Relaxed structures from a DFT study of bis(bis(trimethylsilyl)amido)germanium adsorbed on bare Cu(111)

They can include metastable forms and reference structures, such as a clean host or a free molecule. Learned potentials proposed many of the starting structures, and made any amorphous part.

The free adsorbate (C12GeH36N2Si4), relaxed in r2SCAN+rVV10:
55
C12GeH36N2Si4
Ge 1.536 -0.109 -0.228
C -2.709 -1.66 0.116
Si -0.957 -1.899 0.739
C -0.789 -3.707 1.214
C -0.705 -0.955 2.336
N 0.251 -1.467 -0.45
Si 0.653 -2.563 -1.762
C 1.513 -1.617 -3.134
C -0.897 -3.301 -2.509
C 1.807 -3.93 -1.215
H -2.943 -2.376 -0.675
H -2.895 -0.662 -0.279
H -3.417 -1.831 0.931
H -1.537 -3.944 1.976
H 0.194 -3.914 1.643
H -0.944 -4.398 0.384
H -1.456 -1.279 3.062
H 0.276 -1.184 2.762
H -0.776 0.126 2.227
H 0.906 -0.783 -3.494
H 1.682 -2.288 -3.981
H 2.487 -1.222 -2.835
H -1.456 -3.936 -1.82
H -0.617 -3.919 -3.368
H -1.572 -2.522 -2.871
H 1.355 -4.589 -0.474
H 2.107 -4.543 -2.069
H 2.716 -3.509 -0.776
C 2.561 1.328 2.53
Si 1.481 2.411 1.445
C 0.331 3.342 2.593
C 2.606 3.617 0.561
N 0.57 1.409 0.328
Si -0.858 2.027 -0.47
C -2.371 2.02 0.638
C -0.587 3.805 -1.011
C -1.211 1.09 -2.052
H 3.059 1.952 3.277
H 1.975 0.579 3.067
H 3.343 0.809 1.971
H -0.31 4.061 2.082
H 0.929 3.897 3.321
H -0.312 2.656 3.15
H 2.054 4.347 -0.033
H 3.281 3.083 -0.113
H 3.221 4.165 1.278
H -2.571 1.05 1.091
H -2.265 2.746 1.447
H -3.254 2.303 0.058
H -0.398 4.492 -0.185
H 0.249 3.882 -1.709
H -1.483 4.157 -1.528
H -0.373 1.19 -2.747
H -2.087 1.529 -2.536
H -1.396 0.028 -1.904

A slab (C12Cu108GeH36N2Si4), relaxed in r2SCAN+rVV10 with the first 54 atoms held:
163
Lattice="13.0813 0 0 -6.5407 11.3288 0 0 0 30" pbc="T T F"
Cu 2.907 0 5
Cu 7.267 0 5
Cu 11.628 0 5
Cu 0.727 1.259 5
Cu 5.087 1.259 5
Cu 9.448 1.259 5
Cu -1.454 2.518 5
Cu 2.907 2.518 5
Cu 7.267 2.518 5
Cu 0.727 3.776 5
Cu 5.087 3.776 5
Cu 9.448 3.776 5
Cu -1.454 5.035 5
Cu 2.907 5.035 5
Cu 7.267 5.035 5
Cu -3.634 6.294 5
Cu 0.727 6.294 5
Cu 5.087 6.294 5
Cu -1.454 7.553 5
Cu 2.907 7.553 5
Cu 7.267 7.553 5
Cu -3.634 8.811 5
Cu 0.727 8.811 5
Cu 5.087 8.811 5
Cu -5.814 10.07 5
Cu -1.454 10.07 5
Cu 2.907 10.07 5
Cu 1.454 0 7.056
Cu 5.814 0 7.056
Cu 10.174 0 7.056
Cu -0.727 1.259 7.056
Cu 3.634 1.259 7.056
Cu 7.994 1.259 7.056
Cu 1.454 2.518 7.056
Cu 5.814 2.518 7.056
Cu 10.174 2.518 7.056
Cu -0.727 3.776 7.056
Cu 3.634 3.776 7.056
Cu 7.994 3.776 7.056
Cu -2.907 5.035 7.056
Cu 1.454 5.035 7.056
Cu 5.814 5.035 7.056
Cu -0.727 6.294 7.056
Cu 3.634 6.294 7.056
Cu 7.994 6.294 7.056
Cu -2.907 7.553 7.056
Cu 1.454 7.553 7.056
Cu 5.814 7.553 7.056
Cu -5.087 8.811 7.056
Cu -0.727 8.811 7.056
Cu 3.634 8.811 7.056
Cu -2.907 10.07 7.056
Cu 1.454 10.07 7.056
Cu 5.814 10.07 7.056
Cu 2.173 1.247 9.089
Cu 6.531 1.248 9.092
Cu 10.9 1.236 9.112
Cu -0.009 2.502 9.099
Cu 4.354 2.502 9.091
Cu 8.714 2.505 9.093
Cu 2.174 3.761 9.092
Cu 6.533 3.766 9.1
Cu 10.896 3.76 9.098
Cu -0.008 5.021 9.095
Cu 4.351 5.024 9.094
Cu 8.711 5.021 9.096
Cu -2.189 6.282 9.091
Cu 2.176 6.279 9.093
Cu 6.535 6.289 9.11
Cu -0.006 7.534 9.089
Cu 8.706 7.544 9.111
Cu 4.365 7.558 9.112
Cu -2.189 8.8 9.096
Cu 2.174 8.798 9.093
Cu 6.533 8.803 9.115
Cu 4.365 10.049 9.127
Cu -4.388 10.053 9.121
Cu -0.003 10.057 9.09
Cu -2.191 11.312 9.094
Cu 2.174 11.313 9.095
Cu 6.532 11.3 9.119
Cu 0.729 1.244 11.121
Cu 5.076 1.243 11.135
Cu 9.427 1.245 11.126
Cu 2.901 2.506 11.132
Cu 7.255 2.491 11.131
Cu 11.618 2.504 11.138
Cu 0.724 3.763 11.123
Cu 5.07 3.751 11.123
Cu 9.437 3.755 11.128
Cu -1.46 5.02 11.13
Cu 2.894 5.009 11.134
Cu 7.261 5.007 11.139
Cu 0.719 6.271 11.135
Cu 5.068 6.268 11.12
Cu 9.45 6.264 11.126
Cu -1.454 7.524 11.125
Cu 2.891 7.523 11.114
Cu -3.629 8.787 11.13
Cu 0.702 8.785 11.117
Cu -1.451 10.058 11.119
Cu 2.882 10.052 11.128
Cu -3.635 11.322 11.117
Cu 0.707 11.315 11.124
Cu 7.272 7.518 11.169
Cu 5.072 8.777 11.238
Cu 7.268 10.062 11.239
Cu 5.069 11.32 11.176
H -3.035 8.604 13.288
Ge 6.156 9.449 13.309
H 2.272 10.289 13.277
H 11.308 2.222 13.374
H 7.548 5.344 13.384
H 1.755 0.843 13.491
H 4.011 6.72 13.495
H 3.06 8.729 13.578
H -3.821 10.164 13.586
H -0.298 3.13 13.749
H 6.064 4.444 13.742
C -3.414 9.28 14.072
C 2.648 9.612 14.062
C -1.072 2.486 14.178
C 6.839 5.081 14.181
H 9.283 1.362 14.372
H -3.514 6.204 14.378
N 6.896 8.094 14.427
N 5.412 10.803 14.424
C 1.523 0.987 14.551
C 4.244 6.579 14.555
H 1.772 9.296 14.639
H -2.542 9.592 14.655
H 1.873 1.992 14.813
H 3.895 5.575 14.82
Si -0.302 0.943 14.943
H -1.635 3.085 14.899
H 7.391 4.476 14.905
Si 6.07 6.625 14.946
H 2.108 0.274 15.132
H 3.659 7.294 15.134
Si 3.82 10.588 15.146
Si -4.594 8.306 15.151
C 9.442 0.885 15.344
C -3.678 6.679 15.351
H 8.454 0.639 15.745
H -2.691 6.924 15.758
H 9.893 1.617 16.011
H 8.949 5.945 16.014
H 4.501 8.802 16.717
H -5.264 10.1 16.718
C -0.386 1.178 16.808
C 6.152 6.389 16.811
C -4.731 9.153 16.814
C 3.957 9.742 16.809
H 0.177 2.087 17.044
H 5.592 5.478 17.046
H 11.686 1.316 17.194
H 7.162 6.254 17.198
H -3.741 9.365 17.227
H 2.967 9.519 17.218
H 0.073 0.357 17.361
H 5.689 7.207 17.364
H 7.805 8.544 17.536
H 4.491 10.357 17.535

A slab (C12Cu108GeH36N2Si4), relaxed in r2SCAN+rVV10 with the first 54 atoms held:
163
Lattice="13.0813 0 0 -6.5407 11.3288 0 0 0 30" pbc="T T F"
Cu 2.907 0 5
Cu 7.267 0 5
Cu 11.628 0 5
Cu 0.727 1.259 5
Cu 5.087 1.259 5
Cu 9.448 1.259 5
Cu -1.454 2.518 5
Cu 2.907 2.518 5
Cu 7.267 2.518 5
Cu 0.727 3.776 5
Cu 5.087 3.776 5
Cu 9.448 3.776 5
Cu -1.454 5.035 5
Cu 2.907 5.035 5
Cu 7.267 5.035 5
Cu -3.634 6.294 5
Cu 0.727 6.294 5
Cu 5.087 6.294 5
Cu -1.454 7.553 5
Cu 2.907 7.553 5
Cu 7.267 7.553 5
Cu -3.634 8.811 5
Cu 0.727 8.811 5
Cu 5.087 8.811 5
Cu -5.814 10.07 5
Cu -1.454 10.07 5
Cu 2.907 10.07 5
Cu 1.454 0 7.056
Cu 5.814 0 7.056
Cu 10.174 0 7.056
Cu -0.727 1.259 7.056
Cu 3.634 1.259 7.056
Cu 7.994 1.259 7.056
Cu 1.454 2.518 7.056
Cu 5.814 2.518 7.056
Cu 10.174 2.518 7.056
Cu -0.727 3.776 7.056
Cu 3.634 3.776 7.056
Cu 7.994 3.776 7.056
Cu -2.907 5.035 7.056
Cu 1.454 5.035 7.056
Cu 5.814 5.035 7.056
Cu -0.727 6.294 7.056
Cu 3.634 6.294 7.056
Cu 7.994 6.294 7.056
Cu -2.907 7.553 7.056
Cu 1.454 7.553 7.056
Cu 5.814 7.553 7.056
Cu -5.087 8.811 7.056
Cu -0.727 8.811 7.056
Cu 3.634 8.811 7.056
Cu -2.907 10.07 7.056
Cu 1.454 10.07 7.056
Cu 5.814 10.07 7.056
Cu 2.171 1.248 9.099
Cu 6.535 1.245 9.09
Cu 10.901 1.264 9.119
Cu -0.02 2.514 9.12
Cu 4.35 2.503 9.098
Cu 8.721 2.508 9.109
Cu 2.161 3.761 9.112
Cu 6.533 3.765 9.096
Cu 10.897 3.763 9.115
Cu -0.02 5.015 9.124
Cu 4.352 5.021 9.093
Cu 8.719 5.016 9.112
Cu -2.178 6.261 9.114
Cu 2.169 6.281 9.095
Cu 6.535 6.279 9.101
Cu -0.008 7.537 9.095
Cu 4.355 7.539 9.092
Cu 8.716 7.539 9.094
Cu -2.191 8.795 9.094
Cu 2.171 8.794 9.091
Cu 6.53 8.799 9.091
Cu -4.371 10.058 9.092
Cu -0.011 10.057 9.09
Cu 4.351 10.06 9.093
Cu -2.187 11.316 9.095
Cu 2.175 11.315 9.095
Cu 6.534 11.314 9.087
Cu 0.714 1.227 11.12
Cu 5.079 1.234 11.131
Cu 9.426 1.233 11.128
Cu 2.9 2.496 11.138
Cu 7.241 2.492 11.127
Cu 5.073 3.759 11.127
Cu 2.905 5.024 11.127
Cu 7.246 5.018 11.139
Cu 0.722 6.286 11.129
Cu 5.069 6.281 11.132
Cu 9.433 6.287 11.122
Cu -1.469 7.546 11.117
Cu 2.903 7.539 11.126
Cu 7.253 7.542 11.123
Cu -3.649 8.8 11.133
Cu 0.717 8.808 11.119
Cu 5.077 8.792 11.135
Cu 2.895 10.039 11.121
Cu 7.259 10.044 11.13
Cu -1.467 10.051 11.135
Cu -3.643 11.302 11.123
Cu 0.704 11.307 11.126
Cu 5.08 11.298 11.114
Cu 11.616 2.487 11.236
Cu 0.728 3.76 11.175
Cu 9.415 3.755 11.169
Cu -1.472 5.031 11.239
H 9.035 0.749 13.317
Ge -1.439 3.755 13.308
H 1.161 6.754 13.316
H 2.839 3.001 13.382
H 7.354 4.498 13.398
H -0.091 0.551 13.472
H -2.793 6.96 13.48
H 10.779 0.7 13.608
H -0.583 6.8 13.61
H 2.9 1.257 13.7
H 7.31 6.246 13.691
C 9.811 0.772 14.099
C 0.386 6.732 14.099
C 2.722 2.234 14.16
C 7.48 5.273 14.166
H 7.163 2.324 14.394
N 0.105 3.726 14.424
N 10.097 3.78 14.425
H 3.039 5.179 14.392
C 0.165 0.674 14.53
C -3.045 6.833 14.538
H 0.524 7.641 14.694
H 3.131 11.193 14.697
H -3.765 7.622 14.784
H -5.657 11.212 14.771
Si 1 2.295 14.93
H 3.52 2.402 14.888
H 6.682 5.124 14.898
Si 9.202 5.21 14.934
H 12.348 0.494 15.122
H -2.147 7.012 15.129
Si 9.525 2.285 15.162
Si 0.678 5.221 15.163
C 7.658 2.262 15.368
C 2.544 5.245 15.366
H 7.401 1.287 15.796
H 2.8 6.223 15.788
H 7.23 3.026 16.014
H 2.973 4.485 16.016
H 11.435 2.031 16.707
H -1.23 5.471 16.711
C 10.35 2.019 16.82
C 1.258 2.237 16.794
C 8.946 5.263 16.799
C -0.145 5.483 16.822
H 1.806 1.315 17.012
H 8.399 6.185 17.02
H 1.85 3.063 17.188
H 8.356 4.436 17.192
H 10.068 1.054 17.251
H 0.137 6.447 17.254
H 0.322 2.2 17.354
H 9.883 5.299 17.356
H 10.09 2.799 17.537
H 0.116 4.701 17.537

A slab (C12Cu108GeH36N2Si4), relaxed in r2SCAN+rVV10 with the first 54 atoms held:
163
Lattice="13.0813 0 0 -6.5407 11.3288 0 0 0 30" pbc="T T F"
Cu 2.907 0 5
Cu 7.267 0 5
Cu 11.628 0 5
Cu 0.727 1.259 5
Cu 5.087 1.259 5
Cu 9.448 1.259 5
Cu -1.454 2.518 5
Cu 2.907 2.518 5
Cu 7.267 2.518 5
Cu 0.727 3.776 5
Cu 5.087 3.776 5
Cu 9.448 3.776 5
Cu -1.454 5.035 5
Cu 2.907 5.035 5
Cu 7.267 5.035 5
Cu -3.634 6.294 5
Cu 0.727 6.294 5
Cu 5.087 6.294 5
Cu -1.454 7.553 5
Cu 2.907 7.553 5
Cu 7.267 7.553 5
Cu -3.634 8.811 5
Cu 0.727 8.811 5
Cu 5.087 8.811 5
Cu -5.814 10.07 5
Cu -1.454 10.07 5
Cu 2.907 10.07 5
Cu 1.454 0 7.056
Cu 5.814 0 7.056
Cu 10.174 0 7.056
Cu -0.727 1.259 7.056
Cu 3.634 1.259 7.056
Cu 7.994 1.259 7.056
Cu 1.454 2.518 7.056
Cu 5.814 2.518 7.056
Cu 10.174 2.518 7.056
Cu -0.727 3.776 7.056
Cu 3.634 3.776 7.056
Cu 7.994 3.776 7.056
Cu -2.907 5.035 7.056
Cu 1.454 5.035 7.056
Cu 5.814 5.035 7.056
Cu -0.727 6.294 7.056
Cu 3.634 6.294 7.056
Cu 7.994 6.294 7.056
Cu -2.907 7.553 7.056
Cu 1.454 7.553 7.056
Cu 5.814 7.553 7.056
Cu -5.087 8.811 7.056
Cu -0.727 8.811 7.056
Cu 3.634 8.811 7.056
Cu -2.907 10.07 7.056
Cu 1.454 10.07 7.056
Cu 5.814 10.07 7.056
Cu 2.17 1.247 9.093
Cu 6.538 1.245 9.09
Cu 10.897 1.246 9.098
Cu -0.001 2.527 9.121
Cu 4.349 2.506 9.096
Cu 8.716 2.5 9.092
Cu 2.158 3.772 9.132
Cu 6.533 3.76 9.091
Cu 10.902 3.765 9.106
Cu -0.002 5.023 9.111
Cu 4.341 5.023 9.107
Cu 8.714 5.021 9.099
Cu -2.183 6.274 9.111
Cu 2.16 6.275 9.127
Cu 6.53 6.278 9.093
Cu 0.005 7.52 9.113
Cu 4.35 7.54 9.098
Cu 8.714 7.534 9.101
Cu -2.185 8.797 9.092
Cu 2.176 8.799 9.095
Cu 6.532 8.799 9.092
Cu -4.376 10.056 9.084
Cu -0.008 10.053 9.095
Cu 4.354 10.056 9.095
Cu -2.19 11.317 9.089
Cu 2.173 11.317 9.095
Cu 6.528 11.32 9.093
Cu 0.702 1.231 11.118
Cu 5.092 1.231 11.11
Cu 9.434 1.237 11.141
Cu 2.9 2.489 11.123
Cu 7.259 2.493 11.133
Cu 11.607 2.49 11.143
Cu 9.427 3.74 11.123
Cu 5.087 3.76 11.122
Cu 7.249 5.014 11.122
Cu 5.082 6.283 11.132
Cu 9.425 6.276 11.14
Cu -1.463 7.546 11.116
Cu 2.902 7.546 11.134
Cu 7.243 7.541 11.126
Cu -3.65 8.803 11.114
Cu 0.717 8.803 11.119
Cu 5.079 8.8 11.133
Cu -1.465 10.058 11.128
Cu 2.9 10.065 11.126
Cu 7.252 10.052 11.133
Cu -3.646 11.292 11.111
Cu 0.719 11.31 11.136
Cu 5.072 11.307 11.138
Cu -1.484 5.01 11.153
Cu 2.911 5.024 11.177
Cu 0.706 6.286 11.247
Cu 0.703 3.751 11.254
H 3.637 1.967 13.137
Ge 0.714 5.014 13.338
H 9.584 5.466 13.268
H -3.65 7.242 13.387
H -0.711 8.186 13.444
H 1.893 2.071 13.454
H 3.245 8.064 13.486
H -0.42 1.93 13.638
H 5.273 4.557 13.607
H 1.486 8.093 13.632
C 2.876 2.11 13.922
C -3.473 6.32 13.958
H 9.755 3.114 14.098
C 2.412 8.051 14.204
H 5.579 2.969 14.306
N 2.285 5.058 14.421
C 5.12 3.944 14.504
N -0.767 5.053 14.533
C -1.061 8.085 14.477
H 2.962 1.235 14.575
H 8.757 6.198 14.634
H -1.844 8.838 14.615
C -0.42 2.026 14.728
H 2.483 8.972 14.792
Si 3.292 3.683 14.858
Si -1.82 6.424 14.866
H 12.084 1.182 15.122
H 0.601 1.907 15.089
H 5.1 6.697 15.07
H -0.233 8.338 15.141
C 9.997 3.267 15.156
H 5.675 4.41 15.318
Si 2.612 6.552 15.304
Si -1.246 3.572 15.372
H 9.347 4.055 15.536
H 9.738 2.344 15.684
C 4.385 6.702 15.895
H 4.449 7.682 16.379
H 4.693 5.958 16.629
H 0.488 6.476 16.596
C 3.107 3.281 16.681
C -2.315 6.535 16.678
C 1.53 6.695 16.823
H -2.892 7.461 16.772
H 3.799 2.474 16.941
H 2.096 2.939 16.917
H -2.966 5.721 16.996
C -0.823 3.622 17.201
H 1.586 7.701 17.25
H 3.332 4.127 17.333
H 0.159 4.071 17.363
H -1.479 6.596 17.374
H -0.786 2.598 17.587
H 1.849 5.989 17.593
H -1.542 4.176 17.803

The free adsorbate (C12GeH36N2Si4), relaxed in r2SCAN+rVV10:
55
C12GeH36N2Si4
Ge -0.345 -0.269 -1.47
C -2.404 -0.485 1.214
Si -2.076 1.255 0.599
C -1.909 2.412 2.062
C -3.617 1.752 -0.349
N -0.668 1.287 -0.432
Si 0.046 2.769 -1.003
C 0.98 2.445 -2.599
C 1.246 3.458 0.26
C -1.212 4.106 -1.377
H -3.263 -0.459 1.892
H -1.558 -0.92 1.744
H -2.663 -1.167 0.399
H -2.84 2.403 2.635
H -1.733 3.444 1.751
H -1.101 2.123 2.736
H -4.507 1.598 0.268
H -3.606 2.798 -0.657
H -3.731 1.143 -1.25
H 1.755 1.679 -2.517
H 1.48 3.367 -2.906
H 0.31 2.151 -3.411
H 0.746 3.68 1.206
H 1.686 4.389 -0.108
H 2.062 2.766 0.474
H -1.785 4.41 -0.499
H -0.694 4.994 -1.749
H -1.92 3.788 -2.145
C -1.191 -3.317 -1.903
Si 0.244 -3.141 -0.706
C -0.195 -4.191 0.78
C 1.755 -3.825 -1.577
N 0.46 -1.459 -0.253
Si 1.702 -0.949 0.878
C 1.112 0.199 2.227
C 2.494 -2.389 1.784
C 3.053 -0.091 -0.098
H -1.351 -4.385 -2.08
H -2.125 -2.914 -1.505
H -1.012 -2.849 -2.872
H 0.65 -4.389 1.438
H -0.579 -5.156 0.436
H -0.981 -3.716 1.371
H 2.666 -3.756 -0.982
H 1.929 -3.277 -2.507
H 1.61 -4.877 -1.837
H 0.724 1.132 1.826
H 0.339 -0.257 2.849
H 1.96 0.433 2.879
H 1.824 -2.811 2.535
H 2.846 -3.2 1.147
H 3.365 -1.993 2.316
H 3.485 -0.771 -0.837
H 3.861 0.255 0.553
H 2.672 0.779 -0.636

A slab (C12Cu108GeH36N2Si4), relaxed in rev-vdW-DF2 with the first 54 atoms held:
163
Lattice="13.2553 0 0 -6.6277 11.4794 0 0 0 30.399" pbc="T T F"
Cu 2.946 0 5.066
Cu 7.364 0 5.066
Cu 11.783 0 5.066
Cu 0.737 1.276 5.066
Cu 5.155 1.276 5.066
Cu 9.574 1.276 5.066
Cu -1.473 2.551 5.066
Cu 2.946 2.551 5.066
Cu 7.364 2.551 5.066
Cu 0.737 3.826 5.066
Cu 5.155 3.826 5.066
Cu 9.574 3.826 5.066
Cu -1.473 5.102 5.066
Cu 2.946 5.102 5.066
Cu 7.364 5.102 5.066
Cu -3.682 6.378 5.066
Cu 0.737 6.378 5.066
Cu 5.155 6.378 5.066
Cu -1.473 7.654 5.066
Cu 2.946 7.654 5.066
Cu 7.364 7.654 5.066
Cu -3.682 8.928 5.066
Cu 0.737 8.928 5.066
Cu 5.155 8.928 5.066
Cu -5.891 10.204 5.066
Cu -1.473 10.204 5.066
Cu 2.946 10.204 5.066
Cu 1.473 0 7.15
Cu 5.891 0 7.15
Cu 10.309 0 7.15
Cu -0.737 1.276 7.15
Cu 3.682 1.276 7.15
Cu 8.1 1.276 7.15
Cu 1.473 2.551 7.15
Cu 5.891 2.551 7.15
Cu 10.309 2.551 7.15
Cu -0.737 3.826 7.15
Cu 3.682 3.826 7.15
Cu 8.1 3.826 7.15
Cu -2.946 5.102 7.15
Cu 1.473 5.102 7.15
Cu 5.891 5.102 7.15
Cu -0.737 6.378 7.15
Cu 3.682 6.378 7.15
Cu 8.1 6.378 7.15
Cu -2.946 7.654 7.15
Cu 1.473 7.654 7.15
Cu 5.891 7.654 7.15
Cu -5.155 8.928 7.15
Cu -0.737 8.928 7.15
Cu 3.682 8.928 7.15
Cu -2.946 10.204 7.15
Cu 1.473 10.204 7.15
Cu 5.891 10.204 7.15
Cu 11.041 1.248 9.225
Cu 2.199 1.259 9.208
Cu 6.614 1.26 9.212
Cu -0.01 2.53 9.216
Cu 4.408 2.531 9.212
Cu 8.827 2.533 9.213
Cu 2.2 3.807 9.212
Cu 6.616 3.81 9.217
Cu 11.038 3.806 9.215
Cu -0.01 5.084 9.215
Cu 4.407 5.088 9.213
Cu 8.826 5.082 9.213
Cu -2.22 6.361 9.211
Cu 2.204 6.359 9.213
Cu 6.618 6.367 9.224
Cu -0.008 7.63 9.209
Cu 8.819 7.638 9.225
Cu 4.424 7.657 9.236
Cu -2.221 8.912 9.213
Cu 2.201 8.91 9.21
Cu 6.616 8.916 9.245
Cu -4.453 10.183 9.243
Cu -0.006 10.187 9.21
Cu 4.423 10.177 9.247
Cu 6.617 11.444 9.242
Cu -2.224 11.458 9.214
Cu 2.201 11.46 9.212
Cu 0.732 1.252 11.27
Cu 5.138 1.25 11.286
Cu 9.549 1.255 11.276
Cu 2.934 2.53 11.283
Cu 7.347 2.518 11.282
Cu 11.767 2.53 11.277
Cu 0.728 3.804 11.275
Cu 5.134 3.794 11.274
Cu 9.559 3.797 11.28
Cu -1.483 5.077 11.281
Cu 2.929 5.07 11.284
Cu 7.353 5.064 11.277
Cu 0.726 6.348 11.286
Cu 5.135 6.345 11.268
Cu 9.571 6.339 11.276
Cu -1.479 7.618 11.275
Cu 2.928 7.619 11.265
Cu 7.367 7.603 11.311
Cu -3.685 8.895 11.27
Cu 0.711 8.896 11.268
Cu -1.477 10.182 11.269
Cu 2.919 10.178 11.267
Cu -3.692 11.461 11.268
Cu 0.714 11.457 11.274
Cu 5.129 11.468 11.317
Cu 5.139 8.89 11.416
Cu 7.356 10.185 11.418
H -3.13 8.673 13.505
H 2.357 10.434 13.497
H 11.573 2.24 13.569
H 7.541 5.392 13.576
Ge 6.239 9.556 13.551
H 1.746 0.809 13.695
H 4.103 6.819 13.695
H 3.127 8.859 13.822
H -3.896 10.249 13.828
H -0.273 3.183 14.121
H 6.123 4.453 14.11
C -3.487 9.351 14.305
C 2.713 9.755 14.299
C -1.061 2.487 14.451
C 6.911 5.144 14.451
H 9.473 1.394 14.657
H 9.631 6.235 14.661
N 6.982 8.178 14.682
N 5.494 10.933 14.681
C 1.539 0.961 14.767
C 4.31 6.668 14.767
H 1.821 9.449 14.872
H -2.597 9.654 14.883
H 1.904 1.971 15.019
H 3.947 5.657 15.02
Si -0.288 0.927 15.198
H -1.71 3.026 15.159
H 7.55 4.599 15.163
Si 6.137 6.704 15.198
H 2.135 0.241 15.343
H 3.713 7.387 15.343
Si -4.668 8.387 15.406
Si 3.888 10.721 15.403
C 9.605 0.88 15.622
C -3.759 6.748 15.626
H 8.598 0.631 16
H -2.754 6.996 16.008
H 10.056 1.586 16.331
H 9.043 6.041 16.332
H 4.484 8.881 16.981
H -5.256 10.231 16.984
C -0.342 1.148 17.075
C 6.189 6.482 17.075
C -4.783 9.245 17.077
C 4.003 9.864 17.073
H 0.241 2.052 17.317
H 5.608 5.577 17.316
H 11.901 1.298 17.473
H 7.202 6.334 17.475
H -3.777 9.392 17.503
H 2.997 9.709 17.496
H 0.112 0.306 17.616
H 5.733 7.323 17.617
H 7.882 8.659 17.795
H 4.588 10.452 17.794

A slab (C12Cu108GeH36N2Si4), relaxed in vdW-DF2 with the first 54 atoms held:
163
Lattice="13.7917 0 0 -6.8958 11.9439 0 0 0 31.629" pbc="T T F"
Cu 3.065 0 5.271
Cu 7.662 0 5.271
Cu 12.259 0 5.271
Cu 0.766 1.327 5.271
Cu 5.363 1.327 5.271
Cu 9.961 1.327 5.271
Cu -1.533 2.655 5.271
Cu 3.065 2.655 5.271
Cu 7.662 2.655 5.271
Cu 0.767 3.981 5.271
Cu 5.363 3.981 5.271
Cu 9.961 3.981 5.271
Cu -1.533 5.308 5.271
Cu 3.065 5.308 5.271
Cu 7.662 5.308 5.271
Cu -3.831 6.636 5.271
Cu 0.766 6.636 5.271
Cu 5.363 6.636 5.271
Cu -1.533 7.963 5.271
Cu 3.065 7.963 5.271
Cu 7.662 7.963 5.271
Cu -3.831 9.289 5.271
Cu 0.767 9.289 5.271
Cu 5.363 9.289 5.271
Cu -6.13 10.617 5.271
Cu -1.533 10.617 5.271
Cu 3.065 10.617 5.271
Cu 1.533 0 7.439
Cu 6.13 0 7.439
Cu 10.726 0 7.439
Cu -0.766 1.327 7.439
Cu 3.831 1.327 7.439
Cu 8.428 1.327 7.439
Cu 1.533 2.655 7.439
Cu 6.13 2.655 7.439
Cu 10.726 2.655 7.439
Cu -0.766 3.981 7.439
Cu 3.831 3.981 7.439
Cu 8.428 3.981 7.439
Cu -3.065 5.308 7.439
Cu 1.533 5.308 7.439
Cu 6.13 5.308 7.439
Cu -0.767 6.636 7.439
Cu 3.831 6.636 7.439
Cu 8.428 6.636 7.439
Cu -3.065 7.963 7.439
Cu 1.533 7.963 7.439
Cu 6.13 7.963 7.439
Cu -5.363 9.289 7.439
Cu -0.767 9.289 7.439
Cu 3.831 9.289 7.439
Cu -3.065 10.617 7.439
Cu 1.533 10.617 7.439
Cu 6.13 10.617 7.439
Cu 2.283 1.297 9.587
Cu 6.877 1.297 9.587
Cu 11.477 1.297 9.581
Cu -0.014 2.626 9.585
Cu 4.578 2.621 9.586
Cu 9.177 2.628 9.585
Cu 2.282 3.95 9.588
Cu 6.877 3.954 9.583
Cu 11.479 3.956 9.584
Cu -0.017 5.277 9.587
Cu 4.577 5.282 9.578
Cu 9.18 5.284 9.584
Cu -2.312 6.607 9.588
Cu 2.286 6.607 9.582
Cu 6.876 6.611 9.583
Cu -0.015 7.933 9.589
Cu 9.177 7.938 9.581
Cu 4.594 7.961 9.629
Cu -2.313 9.261 9.588
Cu 2.284 9.259 9.585
Cu 6.852 9.26 9.63
Cu -4.615 10.586 9.586
Cu -0.017 10.588 9.585
Cu 4.591 10.565 9.627
Cu -2.314 11.914 9.589
Cu 2.283 11.914 9.581
Cu 6.881 11.915 9.58
Cu 0.747 1.29 11.738
Cu 9.934 1.285 11.724
Cu 7.634 2.609 11.739
Cu 12.237 2.619 11.734
Cu 5.335 3.93 11.733
Cu 9.939 3.94 11.738
Cu 3.036 5.26 11.736
Cu 7.64 5.261 11.726
Cu 0.739 6.588 11.741
Cu 5.336 6.582 11.722
Cu 9.945 6.592 11.746
Cu 3.037 7.915 11.732
Cu 7.652 7.909 11.73
Cu -3.851 9.244 11.738
Cu 0.733 9.248 11.739
Cu 3.022 10.58 11.73
Cu 7.636 10.581 11.732
Cu -3.852 11.904 11.743
Cu 0.732 11.901 11.746
Cu 5.346 11.909 11.724
Cu 5.337 1.284 11.754
Cu 3.039 2.61 11.755
Cu 0.743 3.938 11.756
Cu -1.555 5.266 11.753
Cu -1.556 7.92 11.755
Cu -1.558 10.572 11.755
Cu 5.337 9.244 12.052
H 9.908 0.971 14.226
H 7.667 5.569 14.228
H 13.314 0.513 14.415
H 4.257 6.025 14.415
H 1.435 8.967 14.526
H -4.555 9.516 14.523
Ge 5.336 9.24 14.621
H 2.684 7.752 14.746
H -5.804 10.731 14.744
C 10.129 1.309 15.244
H 10.514 2.333 15.174
H 7.057 4.207 15.173
C 7.443 5.23 15.246
C 1.995 8.405 15.281
C -5.114 10.079 15.279
C 13.121 0.749 15.465
C 4.45 5.789 15.465
H -0.628 1.84 15.554
H 4.408 4.698 15.555
H 9.183 1.348 15.788
H 8.388 5.189 15.791
H 1.282 7.759 15.806
N 6.45 8.083 15.771
N 4.224 10.4 15.771
H -4.4 10.725 15.802
H -4.129 7.156 15.936
H 1.012 11.328 15.938
Si 11.419 0.186 16.076
H 0.146 0.342 16.064
H 3.634 6.196 16.065
Si 6.152 6.354 16.076
Si 7.887 8.852 16.495
Si 2.788 9.632 16.496
C 9.305 7.637 16.85
C 1.371 10.847 16.852
H -3.657 8.23 17.252
H 0.542 10.254 17.256
H 9.077 6.86 17.581
H 1.6 11.624 17.583
C 11.385 0.578 17.938
C 6.187 5.962 17.938
H 4.038 8.042 17.978
H 6.638 10.442 17.979
H 11.558 1.652 18.073
H 6.014 4.889 18.073
C 3.244 8.776 18.122
C 7.432 9.708 18.121
H 10.43 0.342 18.412
H 7.142 6.198 18.411
H 12.167 0.048 18.486
H 5.405 6.493 18.486
H 2.381 8.262 18.556
H -5.496 10.222 18.555
H 7.072 8.978 18.852
H 3.605 9.506 18.853
